Relaxed structures from a DFT study of the gas-phase oxidative addition W(CO)5 + SiH2Cl2 → WH(SiHCl2)(CO)5

They can include metastable forms and fragments. Learned potentials proposed many of the starting structures.

A free molecule (5 C, 2 Cl, 2 H, 5 O, 1 Si and 1 W atoms, singlet), relaxed in ωB97X-D3(BJ):
16
pbc="F F F"
W 0.366 -0.363 -0.204
C 0.111 1.14 -1.575
O -0.035 1.975 -2.34
C 1.022 -1.567 -1.756
O 1.388 -2.232 -2.605
C 0.633 -1.911 1.173
O 0.764 -2.75 1.93
C -1.522 -1.09 -0.536
O -2.574 -1.492 -0.724
C 2.3 0.362 0.112
O 3.346 0.774 0.285
Cl -0.363 3.133 1.399
Si -1.193 1.308 0.934
H -2.261 1.637 -0.034
Cl -2.21 0.603 2.578
H 0.226 0.473 1.363

The reactants' complex (5 C, 2 Cl, 2 H, 5 O, 1 Si and 1 W atoms, singlet), relaxed in ωB97X-D3(BJ):
16
pbc="F F F"
W 0.236 -0.681 -0.397
C -0.264 1.106 -1.264
O -0.512 2.072 -1.829
C -1.642 -1.402 -0.842
O -2.677 -1.802 -1.12
C 0.878 -1.226 -2.179
O 1.253 -1.548 -3.22
C 2.102 0.074 0.048
O 3.146 0.489 0.26
C 0.806 -2.544 0.293
O 1.142 -3.589 0.612
Cl 0.685 2.92 1.564
Si -1.025 1.903 1.932
H -1.988 2.075 0.835
H -1.547 2.275 3.257
Cl -0.592 -0.123 2.047
